Relaxed surfaces of Al8Si (I4/mmm)

Miller indices refer to the conventional cell with roughly a = 8.5 Å, c = 4.0 Å. A slab's termination, or an adsorbate's site, needn't be the most stable one. Unless it was free, the lattice is the bulk crystal's, which may come from another functional.

A (301) slab (32 Al and 4 Si atoms), relaxed in RPBE:
36
Lattice="8.5573 0 0 4.2787 7.4349 0 0 0 20.9372" pbc="T T F"
Al 1.448 0.821 6.932
Al 7.109 0.821 6.932
Al 8.557 3.294 6.95
Al 4.279 5.777 6.924
Al 7.132 5.798 6.945
Al 9.983 5.798 6.945
Al 2.865 3.311 6.964
Al 5.692 3.311 6.964
Si 4.279 0.881 7.088
Al 8.557 1.641 9.307
Al 2.846 1.66 9.299
Al 5.711 1.66 9.299
Si 4.279 4.118 9.342
Al 7.121 4.123 9.31
Al 9.994 4.123 9.31
Al 5.696 6.598 9.308
Al 8.557 6.601 9.303
Al 11.418 6.598 9.308
Si 0 0.001 11.595
Al 1.433 2.46 11.638
Al 4.279 2.479 11.63
Al 7.125 2.46 11.638
Al 2.861 4.957 11.629
Al 5.696 4.957 11.629
Al 8.557 4.954 11.634
Al 7.121 7.432 11.627
Al 9.994 7.432 11.627
Si 8.557 3.239 13.85
Al 1.414 0.809 13.973
Al 4.279 0.826 13.987
Al 7.144 0.809 13.973
Al 2.83 3.299 14.005
Al 5.727 3.299 14.005
Al 4.279 5.778 14.013
Al 7.132 5.757 13.992
Al 9.983 5.757 13.992

A (301) slab with N added as an adsorbate (32 Al, 1 N and 4 Si atoms), relaxed in RPBE with the first 18 atoms held:
37
Lattice="8.5573 0 0 4.2787 7.4349 0 0 0 20.9372" pbc="T T F"
Al 1.448 0.821 5.682
Al 7.109 0.821 5.682
Al 2.865 3.311 5.714
Al 5.692 3.311 5.714
Al 8.557 3.294 5.7
Al 4.279 5.777 5.674
Al 7.132 5.798 5.695
Al 9.983 5.798 5.695
Si 4.279 0.881 5.838
Al 2.846 1.66 8.049
Al 5.711 1.66 8.049
Al 8.557 1.641 8.057
Si 4.279 4.118 8.092
Al 7.121 4.123 8.06
Al 9.994 4.123 8.06
Al 5.696 6.598 8.058
Al 8.557 6.601 8.053
Al 11.418 6.598 8.058
Al 2.841 0 10.329
Al 5.717 0 10.329
Al 1.463 2.48 10.302
Al 7.095 2.48 10.302
Al 8.557 4.957 10.337
Si 4.279 7.422 10.261
Al 4.279 2.46 10.358
Al 5.7 4.99 10.373
Al 11.415 4.99 10.373
Si 8.557 3.218 12.424
Al 1.37 0.812 12.57
Al 7.187 0.812 12.57
Al 2.836 3.264 12.738
Al 5.721 3.264 12.738
Al 4.279 0.835 12.814
Al 7.067 5.696 12.809
Al 10.047 5.696 12.809
Al 4.279 5.751 12.77
N 8.557 6.545 13.519

A (301) slab with N added as an adsorbate (32 Al, 1 N and 4 Si atoms), relaxed in RPBE with the first 18 atoms held:
37
Lattice="8.5573 0 0 4.2787 7.4349 0 0 0 20.9372" pbc="T T F"
Al 1.448 0.821 5.682
Al 7.109 0.821 5.682
Al 2.865 3.311 5.714
Al 5.692 3.311 5.714
Al 8.557 3.294 5.7
Al 4.279 5.777 5.674
Al 7.132 5.798 5.695
Al 9.983 5.798 5.695
Si 4.279 0.881 5.838
Al 2.846 1.66 8.049
Al 5.711 1.66 8.049
Al 8.557 1.641 8.057
Si 4.279 4.118 8.092
Al 7.121 4.123 8.06
Al 9.994 4.123 8.06
Al 5.696 6.598 8.058
Al 8.557 6.601 8.053
Al 11.418 6.598 8.058
Si 4.279 7.412 10.144
Al 8.557 4.968 10.33
Al 2.819 0.013 10.376
Al 5.738 0.013 10.376
Al 1.439 2.433 10.372
Al 7.119 2.433 10.372
Al 4.279 2.477 10.409
Al 2.878 4.984 10.354
Al 5.679 4.984 10.354
Si 8.557 3.337 12.508
Al 7.177 5.735 12.666
Al 9.937 5.735 12.666
Al 4.279 0.812 12.8
Al 1.496 0.898 12.823
Al 7.061 0.898 12.823
Al 2.848 3.337 12.784
Al 5.709 3.337 12.784
Al 4.279 5.745 12.786
N 8.557 0.027 13.487
